Relaxed structures from a DFT study of gaseous SnMe3(OMe); name: methoxotrimethyltin

They can include metastable forms and fragments. An ion may have rearranged or come apart. Learned potentials proposed many of the starting structures.

The neutral form of SnMe3(OMe) (4 C, 12 H, 1 O and 1 Sn atoms, singlet), relaxed in ωB97X-D3(BJ):
18
pbc="F F F"
Sn 0.114 -0.112 0.421
C -1.757 -1.121 0.305
H -1.719 -2.074 0.854
H -2.015 -1.336 -0.742
H -2.551 -0.497 0.741
C 0.671 0.445 2.388
H -0.123 1.056 2.842
H 1.596 1.038 2.36
H 0.838 -0.442 3.017
C 1.637 -1.149 -0.646
H 1.871 -2.106 -0.156
H 1.313 -1.358 -1.676
H 2.554 -0.542 -0.683
C -0.496 1.63 -1.841
O -0.125 1.632 -0.484
H 0.253 1.129 -2.487
H -1.472 1.134 -2.016
H -0.589 2.672 -2.194

The cation of SnMe3(OMe) (4 C, 12 H, 1 O and 1 Sn atoms, charge +1, doublet), relaxed in ωB97X-D3(BJ):
18
pbc="F F F"
Sn 0.528 -0.13 -0.472
C -0.158 -1.82 -1.521
H -1.21 -1.694 -1.813
H 0.448 -1.942 -2.432
H -0.046 -2.719 -0.9
C -0.155 1.77 -1.068
H 0.441 2.1 -1.934
H -0.02 2.507 -0.264
H -1.21 1.735 -1.375
C 2.333 -0.27 0.598
H 2.447 0.585 1.278
H 3.171 -0.268 -0.116
H 2.359 -1.208 1.168
C -1.817 0.329 1.749
O -0.789 -0.459 1.301
H -1.602 0.567 2.817
H -2.719 -0.32 1.831
H -2.002 1.234 1.152

The anion of SnMe3(OMe) (4 C, 12 H, 1 O and 1 Sn atoms, charge -1, doublet), relaxed in ωB97X-D3(BJ):
18
pbc="F F F"
Sn 0.491 -0.001 -0.127
C -1.432 -1.036 -0.059
H -1.42 -1.772 0.764
H -1.645 -1.577 -0.996
H -2.242 -0.311 0.123
C 0.861 0.498 1.957
H 0.245 1.367 2.239
H 1.922 0.745 2.13
H 0.599 -0.359 2.602
C 1.771 -1.888 -0.148
H 1.463 -2.52 0.706
H 1.622 -2.447 -1.088
H 2.839 -1.633 -0.047
C -1.021 2.185 -1.63
O -0.414 1.947 -0.41
H -0.312 2.168 -2.492
H -1.823 1.447 -1.88
H -1.506 3.188 -1.643
